Relaxed surfaces of SbRb3Te4 (I-43m)

Miller indices refer to the conventional cell with roughly a = 8.8 Å. A slab's termination, or an adsorbate's site, needn't be the most stable one. Unless it was free, the lattice is the bulk crystal's, which may come from another functional.

A (110) slab (9 Rb, 3 Sb and 12 Te atoms), relaxed in r2SCAN+rVV10:
24
Lattice="7.541 0 0 -2.5137 7.1097 0 0 0 34.3717" pbc="T T F"
Rb 3.898 0.775 8.156
Te 0.86 2.653 8.966
Te 5.144 3.268 10.346
Sb 2.453 3.593 11.002
Te 1.854 6.269 11.234
Rb -2.076 6.825 11.17
Te 1.768 2.301 13.337
Rb 5.362 2.018 13.843
Rb 0.318 5.42 14.302
Te 4.309 5.976 14.933
Sb 0.215 0.156 17.186
Te 2.959 0.248 17.186
Te -0.813 2.706 17.186
Rb 2.711 3.712 17.186
Te 4.309 5.976 19.438
Rb 0.318 5.42 20.07
Rb 5.362 2.018 20.529
Te 1.768 2.301 21.035
Te 1.854 6.269 23.138
Rb -2.076 6.825 23.201
Sb 2.453 3.593 23.37
Te 5.144 3.268 24.026
Te 0.86 2.653 25.405
Rb 3.898 0.775 26.215

A (100) slab (9 Rb, 3 Sb and 12 Te atoms), relaxed in r2SCAN+rVV10:
24
Lattice="8.7076 0 0 0 8.7076 0 0 0 27.7839" pbc="T T F"
Te 7.152 1.556 8.052
Te 1.556 7.152 8.052
Rb 4.354 4.354 9.405
Sb 0 0 9.644
Rb 4.354 0 9.664
Rb 0 4.354 9.664
Te 1.622 1.622 11.2
Te 7.086 7.086 11.2
Te 5.911 2.796 12.239
Te 2.796 5.911 12.239
Rb 0 0 13.892
Rb 4.354 0 13.892
Rb 0 4.354 13.892
Sb 4.354 4.354 13.892
Te 2.796 2.796 15.545
Te 5.911 5.911 15.545
Te 7.086 1.622 16.584
Te 1.622 7.086 16.584
Sb 0 0 18.14
Rb 4.354 0 18.12
Rb 0 4.354 18.12
Rb 4.354 4.354 18.379
Te 1.556 1.556 19.732
Te 7.152 7.152 19.732

A (332) slab (18 Rb, 6 Sb and 24 Te atoms), relaxed in r2SCAN+rVV10 with the first 19 atoms held:
48
Lattice="12.3144 0 0 0 14.44 0 0 0 27.0388" pbc="T T F"
Te 6.157 12.293 11.587
Rb 3.079 10.502 11.663
Rb 9.236 10.502 11.663
Te 3.911 3.814 11.914
Te 8.403 3.814 11.914
Rb 0 5.251 12.591
Sb 6.157 5.251 12.591
Te 0 11.583 13.093
Te 0 1.792 13.443
Rb 3.079 0 13.519
Rb 9.236 0 13.519
Te 2.246 7.753 13.77
Te 10.068 7.753 13.77
Sb 0 9.189 14.448
Rb 6.157 9.189 14.448
Te 6.157 1.082 14.95
Te 6.157 5.73 15.3
Rb 3.079 3.938 15.376
Rb 9.236 3.938 15.376
Te 3.411 10.885 7.843
Rb 9.156 2.959 8.389
Rb 0.021 12.147 8.496
Te 7.473 9.427 8.638
Te 1.612 8.999 8.768
Sb 5.954 11.722 8.902
Te 0.093 3.861 9.301
Rb 3.566 6.126 9.273
Te 2.241 0.018 9.969
Te 10.083 0.021 9.998
Rb 9.883 6.798 10.157
Sb 0.053 1.455 10.719
Rb 6.019 1.259 10.852
Te 6.512 7.637 10.879
Te 8.541 11.657 15.541
Te 4.128 11.604 16.075
Sb 6.489 13.226 16.42
Rb 11.851 13.328 16.353
Te 12.258 5.07 16.707
Te 0.008 9.789 17.103
Rb 9.008 8.347 17.217
Te 2.103 1.215 17.364
Rb 2.579 7.353 17.351
Te 9.952 1.479 17.812
Te 5.051 9.84 17.93
Rb 6.369 2.616 18.146
Sb 12.306 2.829 18.379
Te 6.708 13.652 19.051
Rb 3.189 12.805 19.304

A (332) slab (18 Rb, 6 Sb and 24 Te atoms), relaxed in r2SCAN+rVV10 with the first 21 atoms held:
48
Lattice="12.3144 0 0 0 14.44 0 0 0 26.7878" pbc="T T F"
Te 6.157 5.73 11.336
Rb 3.079 3.938 11.412
Rb 9.236 3.938 11.412
Te 3.911 11.691 11.663
Te 8.403 11.691 11.663
Rb 0 13.127 12.34
Sb 6.157 13.127 12.34
Te 0 5.02 12.842
Te 0 9.668 13.192
Rb 3.079 7.876 13.268
Rb 9.236 7.876 13.268
Te 2.246 1.189 13.519
Te 10.068 1.189 13.519
Sb 0 2.625 14.197
Rb 6.157 2.625 14.197
Te 6.157 8.958 14.699
Te 6.157 13.606 15.049
Rb 3.079 11.815 15.125
Rb 9.236 11.815 15.125
Te 3.911 5.127 15.376
Te 8.403 5.127 15.376
Te 3.502 5.462 7.814
Rb 11.93 5.742 7.842
Te 2.16 3.097 7.986
Te 7.216 2.877 8.332
Sb 6.356 5.451 8.65
Te 0.062 11.704 9.079
Rb 9.322 13.948 9.147
Rb 3.258 14.256 9.298
Te 2.173 7.499 9.637
Te 9.96 7.98 9.772
Rb 6.185 9.21 10.295
Sb 12.292 9.301 10.418
Te 6.431 1.094 10.701
Sb 6.158 6.565 16.033
Rb 0.052 6.735 16.005
Te 0.005 12.987 16.646
Te 0.013 3.125 16.923
Rb 3.055 0.946 16.99
Rb 9.277 0.95 16.993
Te 10.076 9.169 17.416
Te 2.307 9.188 17.49
Rb 6.13 10.566 17.881
Sb 0.015 10.611 18.048
Te 6.167 2.151 18.298
Te 6.16 7.125 18.705
Rb 3.6 4.673 18.855
Rb 8.732 4.683 18.85

A (332) slab (18 Rb, 6 Sb and 24 Te atoms), relaxed in r2SCAN+rVV10 with the first 21 atoms held:
48
Lattice="12.3144 0 0 0 14.44 0 0 0 26.7878" pbc="T T F"
Te 6.157 5.73 11.336
Rb 3.079 3.938 11.412
Rb 9.236 3.938 11.412
Te 3.911 11.691 11.663
Te 8.403 11.691 11.663
Rb 0 13.127 12.34
Sb 6.157 13.127 12.34
Te 0 5.02 12.842
Te 0 9.668 13.192
Rb 3.079 7.876 13.268
Rb 9.236 7.876 13.268
Te 2.246 1.189 13.519
Te 10.068 1.189 13.519
Sb 0 2.625 14.197
Rb 6.157 2.625 14.197
Te 6.157 8.958 14.699
Te 6.157 13.606 15.049
Rb 3.079 11.815 15.125
Rb 9.236 11.815 15.125
Te 3.911 5.127 15.376
Te 8.403 5.127 15.376
Te 3.535 5.401 7.792
Rb 11.981 5.74 7.872
Te 2.173 3.053 7.993
Te 7.227 2.853 8.343
Sb 6.343 5.432 8.646
Te 0.075 11.703 9.082
Rb 9.346 13.963 9.168
Rb 3.284 14.224 9.26
Te 2.153 7.577 9.643
Te 9.98 7.98 9.777
Rb 6.18 9.207 10.286
Sb 12.309 9.302 10.427
Te 6.433 1.111 10.692
Sb 6.157 6.563 16.032
Rb 0.006 6.752 16.003
Te 0.002 13.004 16.659
Te 0.009 3.135 16.922
Rb 3.043 0.95 16.993
Rb 9.282 0.953 16.995
Te 2.287 9.185 17.477
Te 10.045 9.185 17.463
Rb 6.152 10.554 17.888
Sb 0.006 10.62 18.054
Te 6.162 2.148 18.315
Te 6.157 7.112 18.707
Rb 3.576 4.683 18.846
Rb 8.743 4.687 18.847
